Relaxed structures from a DFT study of these cases:
- a 2-atom Nb cluster on bare TiN(100)
- a single Nb adatom on bare TiN(100)
- a 3-atom Nb cluster on bare TiN(100)
- a 4-atom Nb cluster on bare TiN(100)
- a 5-atom Nb cluster on bare TiN(100)
- a 6-atom Nb cluster on bare TiN(100)

They can include metastable forms and reference structures, such as a clean host or a free molecule. Learned potentials proposed many of the starting structures, and made any amorphous part.

A slab (N52Nb4Ti52), relaxed in r2SCAN+rVV10 with the first 52 atoms held:
108
Lattice="10.77 0 0 0 10.77 0 0 0 24.9" pbc="T T F"
N 0 0 2
Ti 2.071 0.414 2
N 4.142 0.828 2
Ti 6.214 1.243 2
N 8.285 1.657 2
Ti 10.356 2.071 2
N 1.657 2.485 2
Ti 3.728 2.9 2
N 5.799 3.314 2
Ti 7.87 3.728 2
N 9.942 4.142 2
Ti 1.243 4.556 2
N 3.314 4.971 2
Ti 5.385 5.385 2
N 7.456 5.799 2
Ti 9.527 6.214 2
N 0.828 6.628 2
Ti 2.9 7.042 2
N 4.971 7.456 2
Ti 7.042 7.87 2
N 9.113 8.285 2
Ti 0.414 8.699 2
N 2.485 9.113 2
Ti 4.556 9.527 2
N 6.628 9.942 2
Ti 8.699 10.356 2
Ti 0 0 4.112
N 2.071 0.414 4.112
Ti 4.142 0.828 4.112
N 6.214 1.243 4.112
Ti 8.285 1.657 4.112
N 10.356 2.071 4.112
Ti 1.657 2.485 4.112
N 3.728 2.9 4.112
Ti 5.799 3.314 4.112
N 7.87 3.728 4.112
Ti 9.942 4.142 4.112
N 1.243 4.556 4.112
Ti 3.314 4.971 4.112
N 5.385 5.385 4.112
Ti 7.456 5.799 4.112
N 9.527 6.214 4.112
Ti 0.828 6.628 4.112
N 2.9 7.042 4.112
Ti 4.971 7.456 4.112
N 7.042 7.87 4.112
Ti 9.113 8.285 4.112
N 0.414 8.699 4.112
Ti 2.485 9.113 4.112
N 4.556 9.527 4.112
Ti 6.628 9.942 4.112
N 8.699 10.356 4.112
Ti 2.063 0.418 6.207
N 4.142 0.832 6.228
Ti 6.216 1.241 6.211
Ti 10.356 2.07 6.219
N 1.657 2.489 6.23
Ti 3.727 2.898 6.201
N 5.799 3.31 6.23
Ti 7.872 3.733 6.218
Ti 1.236 4.56 6.212
N 3.314 4.967 6.229
Ti 5.394 5.38 6.207
Ti 2.89 7.037 6.211
N 4.968 7.454 6.231
N 9.113 8.285 6.198
N 2.488 9.116 6.231
Ti 4.566 9.533 6.211
N 0 0.004 6.256
N 8.286 1.656 6.252
N 9.94 4.144 6.252
N 7.456 5.796 6.257
Ti 9.525 6.219 6.29
N 0.827 6.625 6.257
Ti 7.037 7.867 6.252
Ti 0.42 8.699 6.252
N 6.628 9.944 6.255
Ti 8.702 10.348 6.282
Ti 4.127 0.848 8.222
Ti 1.671 2.504 8.226
Ti 5.786 3.293 8.226
Ti 3.331 4.951 8.221
Ti 4.898 7.43 8.227
Ti 9.112 8.29 8.245
Ti 2.557 9.142 8.228
Ti 0.054 0.089 8.315
Ti 8.27 1.699 8.251
Ti 9.956 4.093 8.253
Ti 7.399 5.711 8.317
Ti 0.914 6.569 8.318
N 7.009 7.863 8.296
N 0.447 8.708 8.296
Ti 6.545 10 8.316
N 2.091 0.436 8.367
N 6.203 1.253 8.385
N 10.365 2.083 8.396
N 3.728 2.899 8.37
N 7.861 3.717 8.395
N 1.253 4.545 8.385
N 5.366 5.361 8.366
N 9.526 6.21 8.415
N 2.91 7.026 8.378
N 4.546 9.542 8.38
N 8.699 10.362 8.413
Nb 7.133 7.897 10.336
Nb 0.322 8.674 10.337
Nb 9.402 6.824 10.476
Nb 8.825 9.736 10.476

A slab (N52Nb4Ti52, net moment 2 μB), relaxed in r2SCAN+rVV10 with the first 52 atoms held:
108
Lattice="10.77 0 0 0 10.77 0 0 0 24.9" pbc="T T F"
N 0 0 2
Ti 2.071 0.414 2
N 4.142 0.828 2
Ti 6.214 1.243 2
N 8.285 1.657 2
Ti 10.356 2.071 2
N 1.657 2.485 2
Ti 3.728 2.9 2
N 5.799 3.314 2
Ti 7.87 3.728 2
N 9.942 4.142 2
Ti 1.243 4.556 2
N 3.314 4.971 2
Ti 5.385 5.385 2
N 7.456 5.799 2
Ti 9.527 6.214 2
N 0.828 6.628 2
Ti 2.9 7.042 2
N 4.971 7.456 2
Ti 7.042 7.87 2
N 9.113 8.285 2
Ti 0.414 8.699 2
N 2.485 9.113 2
Ti 4.556 9.527 2
N 6.628 9.942 2
Ti 8.699 10.356 2
Ti 0 0 4.112
N 2.071 0.414 4.112
Ti 4.142 0.828 4.112
N 6.214 1.243 4.112
Ti 8.285 1.657 4.112
N 10.356 2.071 4.112
Ti 1.657 2.485 4.112
N 3.728 2.9 4.112
Ti 5.799 3.314 4.112
N 7.87 3.728 4.112
Ti 9.942 4.142 4.112
N 1.243 4.556 4.112
Ti 3.314 4.971 4.112
N 5.385 5.385 4.112
Ti 7.456 5.799 4.112
N 9.527 6.214 4.112
Ti 0.828 6.628 4.112
N 2.9 7.042 4.112
Ti 4.971 7.456 4.112
N 7.042 7.87 4.112
Ti 9.113 8.285 4.112
N 0.414 8.699 4.112
Ti 2.485 9.113 4.112
N 4.556 9.527 4.112
Ti 6.628 9.942 4.112
N 8.699 10.356 4.112
N 0.003 0.003 6.236
Ti 2.081 0.416 6.215
Ti 10.346 2.071 6.211
N 1.658 2.489 6.231
Ti 3.738 2.897 6.215
Ti 7.866 3.725 6.221
N 9.941 4.146 6.232
Ti 1.243 4.557 6.204
N 3.314 4.967 6.233
Ti 5.39 5.388 6.221
Ti 9.517 6.216 6.215
N 0.828 6.624 6.231
Ti 2.909 7.042 6.211
Ti 0.405 8.697 6.215
N 2.482 9.11 6.236
N 6.628 9.941 6.198
N 4.144 0.832 6.261
Ti 6.217 1.233 6.297
N 8.284 1.66 6.261
N 5.801 3.313 6.257
N 7.454 5.8 6.257
N 4.971 7.453 6.261
Ti 7.039 7.88 6.297
N 9.112 8.281 6.261
Ti 4.551 9.526 6.262
Ti 8.704 10.357 6.263
Ti 0.07 0.03 8.241
Ti 1.642 2.509 8.226
Ti 9.958 4.161 8.231
Ti 3.297 4.952 8.231
Ti 0.844 6.604 8.226
Ti 2.416 9.083 8.241
Ti 4.058 0.886 8.326
Ti 8.341 1.745 8.327
Ti 5.783 3.363 8.263
Ti 7.472 5.75 8.263
Ti 4.915 7.368 8.327
Ti 9.197 8.227 8.326
N 4.527 9.52 8.298
Ti 6.628 9.941 8.256
N 8.729 10.363 8.298
N 2.057 0.429 8.383
N 6.215 1.246 8.415
N 10.375 2.095 8.371
N 3.717 2.908 8.391
N 7.879 3.74 8.403
N 1.243 4.556 8.376
N 5.377 5.373 8.403
N 9.539 6.206 8.391
N 2.88 7.018 8.371
N 7.041 7.867 8.415
N 0.428 8.684 8.383
Nb 4.642 9.55 10.338
Nb 8.614 10.334 10.338
Nb 6.335 0.638 10.472
Nb 6.921 8.475 10.472

A slab (N52Nb4Ti52, net moment 1.8 μB), relaxed in r2SCAN+rVV10 with the first 52 atoms held:
108
Lattice="10.77 0 0 0 10.77 0 0 0 24.9" pbc="T T F"
N 0 0 2
Ti 2.071 0.414 2
N 4.142 0.828 2
Ti 6.214 1.243 2
N 8.285 1.657 2
Ti 10.356 2.071 2
N 1.657 2.485 2
Ti 3.728 2.9 2
N 5.799 3.314 2
Ti 7.87 3.728 2
N 9.942 4.142 2
Ti 1.243 4.556 2
N 3.314 4.971 2
Ti 5.385 5.385 2
N 7.456 5.799 2
Ti 9.527 6.214 2
N 0.828 6.628 2
Ti 2.9 7.042 2
N 4.971 7.456 2
Ti 7.042 7.87 2
N 9.113 8.285 2
Ti 0.414 8.699 2
N 2.485 9.113 2
Ti 4.556 9.527 2
N 6.628 9.942 2
Ti 8.699 10.356 2
Ti 0 0 4.112
N 2.071 0.414 4.112
Ti 4.142 0.828 4.112
N 6.214 1.243 4.112
Ti 8.285 1.657 4.112
N 10.356 2.071 4.112
Ti 1.657 2.485 4.112
N 3.728 2.9 4.112
Ti 5.799 3.314 4.112
N 7.87 3.728 4.112
Ti 9.942 4.142 4.112
N 1.243 4.556 4.112
Ti 3.314 4.971 4.112
N 5.385 5.385 4.112
Ti 7.456 5.799 4.112
N 9.527 6.214 4.112
Ti 0.828 6.628 4.112
N 2.9 7.042 4.112
Ti 4.971 7.456 4.112
N 7.042 7.87 4.112
Ti 9.113 8.285 4.112
N 0.414 8.699 4.112
Ti 2.485 9.113 4.112
N 4.556 9.527 4.112
Ti 6.628 9.942 4.112
N 8.699 10.356 4.112
N 10.765 0.008 6.233
Ti 2.067 0.409 6.216
N 4.141 0.818 6.247
Ti 6.216 1.238 6.217
N 8.285 1.66 6.238
Ti 10.355 2.083 6.218
N 1.657 2.487 6.247
Ti 3.735 2.892 6.2
Ti 7.873 3.724 6.22
N 3.317 4.97 6.208
Ti 9.53 6.209 6.213
N 0.828 6.636 6.245
N 4.969 7.448 6.223
Ti 7.04 7.871 6.197
N 9.109 8.291 6.231
Ti 0.42 8.701 6.206
N 2.481 9.111 6.246
Ti 4.542 9.501 6.244
N 6.623 9.941 6.242
Ti 8.696 10.368 6.216
N 5.806 3.307 6.256
N 9.949 4.149 6.254
Ti 1.258 4.582 6.268
Ti 5.387 5.379 6.307
N 7.462 5.795 6.256
Ti 2.897 7.042 6.277
Ti 10.743 0.017 8.229
Ti 4.138 0.821 8.245
Ti 8.294 1.658 8.236
Ti 1.653 2.457 8.245
Ti 3.348 4.844 8.24
Ti 9.088 8.315 8.223
Ti 6.64 9.958 8.242
N 3.738 2.841 8.336
Ti 5.834 3.252 8.28
Ti 9.94 4.133 8.255
Ti 7.516 5.798 8.276
Ti 0.729 6.7 8.268
Ti 5.091 7.487 8.259
N 7.082 7.887 8.332
Ti 2.407 9.185 8.265
N 2.054 0.425 8.388
N 6.217 1.232 8.391
N 10.354 2.08 8.385
N 7.892 3.72 8.391
N 9.516 6.23 8.388
N 0.384 8.73 8.358
N 8.691 10.366 8.385
N 1.258 4.566 8.461
N 5.386 5.374 8.452
N 2.851 7.056 8.493
N 4.551 9.501 8.459
Nb 2.344 5.725 10.416
Nb 4.982 5.585 10.512
Nb 3.79 7.818 10.49
Nb 3.269 6.596 12.663

A slab (N52Nb4Ti52, net moment 1.8 μB), relaxed in r2SCAN+rVV10 with the first 52 atoms held:
108
Lattice="10.77 0 0 0 10.77 0 0 0 24.9" pbc="T T F"
N 0 0 2
Ti 2.071 0.414 2
N 4.142 0.828 2
Ti 6.214 1.243 2
N 8.285 1.657 2
Ti 10.356 2.071 2
N 1.657 2.485 2
Ti 3.728 2.9 2
N 5.799 3.314 2
Ti 7.87 3.728 2
N 9.942 4.142 2
Ti 1.243 4.556 2
N 3.314 4.971 2
Ti 5.385 5.385 2
N 7.456 5.799 2
Ti 9.527 6.214 2
N 0.828 6.628 2
Ti 2.9 7.042 2
N 4.971 7.456 2
Ti 7.042 7.87 2
N 9.113 8.285 2
Ti 0.414 8.699 2
N 2.485 9.113 2
Ti 4.556 9.527 2
N 6.628 9.942 2
Ti 8.699 10.356 2
Ti 0 0 4.112
N 2.071 0.414 4.112
Ti 4.142 0.828 4.112
N 6.214 1.243 4.112
Ti 8.285 1.657 4.112
N 10.356 2.071 4.112
Ti 1.657 2.485 4.112
N 3.728 2.9 4.112
Ti 5.799 3.314 4.112
N 7.87 3.728 4.112
Ti 9.942 4.142 4.112
N 1.243 4.556 4.112
Ti 3.314 4.971 4.112
N 5.385 5.385 4.112
Ti 7.456 5.799 4.112
N 9.527 6.214 4.112
Ti 0.828 6.628 4.112
N 2.9 7.042 4.112
Ti 4.971 7.456 4.112
N 7.042 7.87 4.112
Ti 9.113 8.285 4.112
N 0.414 8.699 4.112
Ti 2.485 9.113 4.112
N 4.556 9.527 4.112
Ti 6.628 9.942 4.112
N 8.699 10.356 4.112
Ti 2.073 0.402 6.218
N 4.142 0.826 6.237
Ti 6.212 1.247 6.217
N 8.286 1.668 6.248
Ti 10.36 2.076 6.216
N 1.662 2.478 6.233
Ti 3.731 2.887 6.216
N 5.804 3.315 6.243
Ti 7.886 3.754 6.246
N 9.946 4.144 6.246
Ti 1.237 4.555 6.206
N 3.317 4.964 6.231
Ti 5.386 5.385 6.196
N 7.458 5.807 6.222
N 0.829 6.62 6.246
Ti 2.896 7.046 6.213
N 9.11 8.286 6.209
Ti 4.555 9.531 6.221
Ti 8.691 10.363 6.2
N 0 10.769 6.247
Ti 9.529 6.214 6.277
N 4.965 7.46 6.256
Ti 7.04 7.876 6.305
Ti 0.398 8.673 6.268
N 2.479 9.107 6.254
N 6.621 9.948 6.256
Ti 0.004 0.028 8.245
Ti 4.135 0.827 8.236
Ti 8.288 1.664 8.245
Ti 1.685 2.468 8.229
Ti 5.787 3.299 8.243
Ti 3.338 4.941 8.223
Ti 9.081 8.412 8.242
Ti 10.021 4.07 8.266
N 5.345 5.369 8.33
Ti 7.334 5.771 8.258
Ti 0.927 6.557 8.269
Ti 4.91 7.458 8.276
Ti 2.486 9.123 8.255
Ti 6.595 10.002 8.28
N 8.689 10.414 8.338
N 2.073 0.405 8.385
N 6.211 1.254 8.391
N 10.373 2.06 8.388
N 3.736 2.89 8.386
N 1.272 4.526 8.358
N 2.91 7.026 8.389
N 4.535 9.535 8.391
N 7.876 3.755 8.46
N 9.575 6.197 8.491
N 7.043 7.881 8.451
N 0.399 8.691 8.462
Nb 10.073 7.52 10.426
Nb 8.63 5.427 10.487
Nb 7.442 7.667 10.51
Nb 9.144 6.646 12.667

A slab (N52Nb4Ti52, net moment 0.5 μB), relaxed in r2SCAN+rVV10 with the first 52 atoms held:
108
Lattice="10.77 0 0 0 10.77 0 0 0 24.9" pbc="T T F"
N 0 0 2
Ti 2.071 0.414 2
N 4.142 0.828 2
Ti 6.214 1.243 2
N 8.285 1.657 2
Ti 10.356 2.071 2
N 1.657 2.485 2
Ti 3.728 2.9 2
N 5.799 3.314 2
Ti 7.87 3.728 2
N 9.942 4.142 2
Ti 1.243 4.556 2
N 3.314 4.971 2
Ti 5.385 5.385 2
N 7.456 5.799 2
Ti 9.527 6.214 2
N 0.828 6.628 2
Ti 2.9 7.042 2
N 4.971 7.456 2
Ti 7.042 7.87 2
N 9.113 8.285 2
Ti 0.414 8.699 2
N 2.485 9.113 2
Ti 4.556 9.527 2
N 6.628 9.942 2
Ti 8.699 10.356 2
Ti 0 0 4.112
N 2.071 0.414 4.112
Ti 4.142 0.828 4.112
N 6.214 1.243 4.112
Ti 8.285 1.657 4.112
N 10.356 2.071 4.112
Ti 1.657 2.485 4.112
N 3.728 2.9 4.112
Ti 5.799 3.314 4.112
N 7.87 3.728 4.112
Ti 9.942 4.142 4.112
N 1.243 4.556 4.112
Ti 3.314 4.971 4.112
N 5.385 5.385 4.112
Ti 7.456 5.799 4.112
N 9.527 6.214 4.112
Ti 0.828 6.628 4.112
N 2.9 7.042 4.112
Ti 4.971 7.456 4.112
N 7.042 7.87 4.112
Ti 9.113 8.285 4.112
N 0.414 8.699 4.112
Ti 2.485 9.113 4.112
N 4.556 9.527 4.112
Ti 6.628 9.942 4.112
N 8.699 10.356 4.112
Ti 2.083 0.409 6.214
N 4.145 0.84 6.242
N 8.279 1.646 6.223
Ti 10.347 2.067 6.194
N 1.651 2.493 6.229
Ti 3.737 2.901 6.197
N 5.792 3.309 6.244
N 9.933 4.139 6.246
Ti 1.237 4.571 6.209
N 3.307 4.982 6.23
Ti 5.385 5.377 6.218
Ti 9.526 6.208 6.213
N 0.827 6.633 6.235
Ti 2.897 7.059 6.215
N 4.972 7.461 6.249
Ti 7.049 7.87 6.199
Ti 0.414 8.697 6.216
N 6.631 9.944 6.223
Ti 6.212 1.242 6.296
Ti 7.849 3.688 6.275
N 7.454 5.787 6.251
N 9.119 8.28 6.256
N 2.494 9.121 6.253
Ti 4.58 9.562 6.282
Ti 8.693 10.354 6.304
N 0.006 10.766 6.254
Ti 1.628 2.52 8.217
Ti 9.954 4.159 8.241
Ti 3.275 4.996 8.223
Ti 7.455 5.801 8.248
Ti 0.833 6.633 8.233
Ti 4.96 7.427 8.244
Ti 0.066 0.001 8.281
Ti 4.019 0.905 8.27
Ti 8.427 1.65 8.293
N 10.405 2.092 8.323
N 3.68 2.941 8.344
Ti 5.695 3.405 8.272
N 7.049 7.802 8.332
Ti 9.148 8.223 8.289
Ti 2.482 9.101 8.253
Ti 6.683 9.8 8.296
N 2.056 0.434 8.392
N 1.232 4.57 8.379
N 5.357 5.403 8.391
N 9.531 6.201 8.392
N 2.893 7.053 8.386
N 0.438 8.69 8.382
N 8.713 10.341 8.377
N 7.873 3.708 8.453
N 4.572 9.53 8.455
N 6.143 1.286 8.655
Nb 5.553 0.018 10.371
Nb 7.101 2.29 10.384
Nb 8.429 10.52 10.443
Nb 6.851 0.792 12.322

A slab (N52Nb4Ti52, net moment 1.2 μB), relaxed in RPBE with the first 52 atoms held:
108
Lattice="10.77 0 0 0 10.77 0 0 0 24.9" pbc="T T F"
N 0 0 2
Ti 2.071 0.414 2
N 4.142 0.828 2
Ti 6.214 1.243 2
N 8.285 1.657 2
Ti 10.356 2.071 2
N 1.657 2.485 2
Ti 3.728 2.9 2
N 5.799 3.314 2
Ti 7.87 3.728 2
N 9.942 4.142 2
Ti 1.243 4.556 2
N 3.314 4.971 2
Ti 5.385 5.385 2
N 7.456 5.799 2
Ti 9.527 6.214 2
N 0.828 6.628 2
Ti 2.9 7.042 2
N 4.971 7.456 2
Ti 7.042 7.87 2
N 9.113 8.285 2
Ti 0.414 8.699 2
N 2.485 9.113 2
Ti 4.556 9.527 2
N 6.628 9.942 2
Ti 8.699 10.356 2
Ti 0 0 4.112
N 2.071 0.414 4.112
Ti 4.142 0.828 4.112
N 6.214 1.243 4.112
Ti 8.285 1.657 4.112
N 10.356 2.071 4.112
Ti 1.657 2.485 4.112
N 3.728 2.9 4.112
Ti 5.799 3.314 4.112
N 7.87 3.728 4.112
Ti 9.942 4.142 4.112
N 1.243 4.556 4.112
Ti 3.314 4.971 4.112
N 5.385 5.385 4.112
Ti 7.456 5.799 4.112
N 9.527 6.214 4.112
Ti 0.828 6.628 4.112
N 2.9 7.042 4.112
Ti 4.971 7.456 4.112
N 7.042 7.87 4.112
Ti 9.113 8.285 4.112
N 0.414 8.699 4.112
Ti 2.485 9.113 4.112
N 4.556 9.527 4.112
Ti 6.628 9.942 4.112
N 8.699 10.356 4.112
Ti 1.243 4.556 6.245
N 6.628 9.942 6.25
N 0.002 0.003 6.269
Ti 2.079 0.418 6.262
N 4.145 0.832 6.302
Ti 6.217 1.235 6.348
N 8.284 1.66 6.303
Ti 10.346 2.074 6.256
N 1.658 2.489 6.267
Ti 3.736 2.897 6.259
N 5.801 3.312 6.295
Ti 7.867 3.727 6.267
N 9.941 4.146 6.268
N 3.314 4.967 6.269
Ti 5.388 5.386 6.268
N 7.454 5.801 6.294
Ti 9.519 6.216 6.259
N 0.828 6.624 6.266
Ti 2.909 7.04 6.256
N 4.971 7.453 6.302
Ti 7.038 7.878 6.348
N 9.111 8.281 6.302
Ti 0.406 8.695 6.262
N 2.483 9.11 6.269
Ti 4.551 9.526 6.307
Ti 8.704 10.357 6.308
Ti 0.072 0.029 8.297
Ti 1.643 2.508 8.29
Ti 5.784 3.364 8.327
Ti 9.958 4.161 8.295
Ti 3.298 4.952 8.295
Ti 7.472 5.749 8.327
Ti 0.843 6.605 8.29
Ti 2.413 9.084 8.297
Ti 6.628 9.941 8.331
Ti 4.059 0.889 8.391
Ti 8.341 1.747 8.392
Ti 4.914 7.366 8.392
Ti 9.196 8.224 8.391
N 4.526 9.52 8.389
N 8.729 10.363 8.39
N 2.06 0.427 8.477
N 6.215 1.246 8.524
N 10.376 2.093 8.463
N 3.717 2.91 8.483
N 7.878 3.741 8.497
N 1.243 4.556 8.463
N 5.377 5.372 8.498
N 9.538 6.203 8.483
N 2.879 7.02 8.463
N 7.041 7.867 8.524
N 0.425 8.686 8.477
Nb 4.628 9.547 10.448
Nb 8.626 10.336 10.449
Nb 6.335 0.637 10.597
Nb 6.919 8.476 10.597

A slab (N52Nb4Ti52, net moment 0.9 μB), relaxed in PBEsol with the first 52 atoms held:
108
Lattice="10.77 0 0 0 10.77 0 0 0 24.9" pbc="T T F"
N 0 0 2
Ti 2.071 0.414 2
N 4.142 0.828 2
Ti 6.214 1.243 2
N 8.285 1.657 2
Ti 10.356 2.071 2
N 1.657 2.485 2
Ti 3.728 2.9 2
N 5.799 3.314 2
Ti 7.87 3.728 2
N 9.942 4.142 2
Ti 1.243 4.556 2
N 3.314 4.971 2
Ti 5.385 5.385 2
N 7.456 5.799 2
Ti 9.527 6.214 2
N 0.828 6.628 2
Ti 2.9 7.042 2
N 4.971 7.456 2
Ti 7.042 7.87 2
N 9.113 8.285 2
Ti 0.414 8.699 2
N 2.485 9.113 2
Ti 4.556 9.527 2
N 6.628 9.942 2
Ti 8.699 10.356 2
Ti 0 0 4.112
N 2.071 0.414 4.112
Ti 4.142 0.828 4.112
N 6.214 1.243 4.112
Ti 8.285 1.657 4.112
N 10.356 2.071 4.112
Ti 1.657 2.485 4.112
N 3.728 2.9 4.112
Ti 5.799 3.314 4.112
N 7.87 3.728 4.112
Ti 9.942 4.142 4.112
N 1.243 4.556 4.112
Ti 3.314 4.971 4.112
N 5.385 5.385 4.112
Ti 7.456 5.799 4.112
N 9.527 6.214 4.112
Ti 0.828 6.628 4.112
N 2.9 7.042 4.112
Ti 4.971 7.456 4.112
N 7.042 7.87 4.112
Ti 9.113 8.285 4.112
N 0.414 8.699 4.112
Ti 2.485 9.113 4.112
N 4.556 9.527 4.112
Ti 6.628 9.942 4.112
N 8.699 10.356 4.112
N 0.004 0.004 6.214
Ti 2.079 0.416 6.199
N 4.142 0.834 6.239
N 8.285 1.663 6.239
Ti 10.346 2.071 6.194
N 1.658 2.489 6.212
Ti 3.737 2.897 6.195
N 5.801 3.314 6.234
Ti 7.867 3.728 6.201
N 9.942 4.146 6.213
Ti 1.243 4.557 6.185
N 3.313 4.967 6.213
Ti 5.388 5.386 6.202
N 7.454 5.8 6.234
Ti 9.518 6.216 6.195
N 0.828 6.624 6.212
Ti 2.909 7.042 6.193
N 4.97 7.45 6.239
N 9.114 8.279 6.239
Ti 0.406 8.697 6.199
N 2.482 9.11 6.214
Ti 4.55 9.527 6.233
N 6.628 9.942 6.178
Ti 8.705 10.357 6.234
Ti 6.217 1.235 6.272
Ti 7.038 7.878 6.272
Ti 0.073 0.029 8.199
Ti 1.641 2.507 8.191
Ti 5.783 3.364 8.222
Ti 9.957 4.161 8.194
Ti 3.298 4.952 8.194
Ti 7.472 5.749 8.222
Ti 0.844 6.606 8.191
Ti 2.412 9.084 8.199
Ti 6.628 9.941 8.202
Ti 4.055 0.891 8.274
Ti 8.342 1.751 8.274
N 10.375 2.094 8.348
N 1.243 4.556 8.343
N 2.881 7.019 8.348
Ti 4.914 7.363 8.274
Ti 9.2 8.223 8.275
N 4.528 9.52 8.272
N 8.727 10.363 8.273
N 2.06 0.428 8.361
N 6.216 1.239 8.4
N 3.717 2.909 8.363
N 7.878 3.74 8.374
N 5.378 5.373 8.374
N 9.538 6.204 8.363
N 7.039 7.874 8.4
N 0.425 8.685 8.361
Nb 4.649 9.55 10.283
Nb 8.606 10.334 10.284
Nb 6.337 0.625 10.419
Nb 6.918 8.488 10.419

A slab (N52Nb4Ti52, net moment 1.5 μB), relaxed in RPBE with the first 52 atoms held:
108
Lattice="10.77 0 0 0 10.77 0 0 0 24.9" pbc="T T F"
N 0 0 2
Ti 2.071 0.414 2
N 4.142 0.828 2
Ti 6.214 1.243 2
N 8.285 1.657 2
Ti 10.356 2.071 2
N 1.657 2.485 2
Ti 3.728 2.9 2
N 5.799 3.314 2
Ti 7.87 3.728 2
N 9.942 4.142 2
Ti 1.243 4.556 2
N 3.314 4.971 2
Ti 5.385 5.385 2
N 7.456 5.799 2
Ti 9.527 6.214 2
N 0.828 6.628 2
Ti 2.9 7.042 2
N 4.971 7.456 2
Ti 7.042 7.87 2
N 9.113 8.285 2
Ti 0.414 8.699 2
N 2.485 9.113 2
Ti 4.556 9.527 2
N 6.628 9.942 2
Ti 8.699 10.356 2
Ti 0 0 4.112
N 2.071 0.414 4.112
Ti 4.142 0.828 4.112
N 6.214 1.243 4.112
Ti 8.285 1.657 4.112
N 10.356 2.071 4.112
Ti 1.657 2.485 4.112
N 3.728 2.9 4.112
Ti 5.799 3.314 4.112
N 7.87 3.728 4.112
Ti 9.942 4.142 4.112
N 1.243 4.556 4.112
Ti 3.314 4.971 4.112
N 5.385 5.385 4.112
Ti 7.456 5.799 4.112
N 9.527 6.214 4.112
Ti 0.828 6.628 4.112
N 2.9 7.042 4.112
Ti 4.971 7.456 4.112
N 7.042 7.87 4.112
Ti 9.113 8.285 4.112
N 0.414 8.699 4.112
Ti 2.485 9.113 4.112
N 4.556 9.527 4.112
Ti 6.628 9.942 4.112
N 8.699 10.356 4.112
Ti 3.734 2.897 6.248
Ti 7.039 7.869 6.244
N 10.766 0.006 6.269
Ti 2.067 0.411 6.262
N 4.14 0.821 6.285
Ti 6.215 1.24 6.264
N 8.284 1.66 6.275
Ti 10.354 2.08 6.262
N 1.657 2.486 6.28
N 5.803 3.31 6.296
Ti 7.87 3.726 6.268
N 9.946 4.147 6.289
Ti 1.255 4.574 6.302
N 3.317 4.971 6.263
N 7.46 5.796 6.295
Ti 9.531 6.21 6.26
N 0.83 6.633 6.289
Ti 2.899 7.041 6.298
N 4.969 7.449 6.266
N 9.11 8.289 6.268
Ti 0.419 8.7 6.253
N 2.483 9.11 6.288
Ti 4.546 9.505 6.294
N 6.624 9.941 6.28
Ti 8.697 10.366 6.26
Ti 5.385 5.382 6.362
Ti 10.747 0.015 8.294
Ti 4.135 0.823 8.309
Ti 8.293 1.66 8.302
Ti 1.649 2.461 8.307
Ti 5.825 3.255 8.344
Ti 9.944 4.135 8.318
Ti 3.32 4.86 8.325
Ti 7.517 5.8 8.342
Ti 0.75 6.682 8.334
Ti 5.068 7.488 8.329
Ti 9.097 8.31 8.288
Ti 2.415 9.169 8.332
Ti 6.64 9.956 8.307
N 3.733 2.85 8.431
N 7.077 7.884 8.422
N 0.388 8.724 8.45
N 2.054 0.424 8.476
N 6.215 1.234 8.48
N 10.353 2.078 8.473
N 7.89 3.72 8.482
N 9.521 6.227 8.481
N 8.692 10.364 8.474
N 1.253 4.563 8.561
N 5.384 5.379 8.562
N 2.859 7.067 8.622
N 4.553 9.511 8.555
Nb 5.032 5.61 10.645
Nb 2.444 5.806 10.653
Nb 3.857 7.907 10.668
Nb 3.44 6.649 12.862
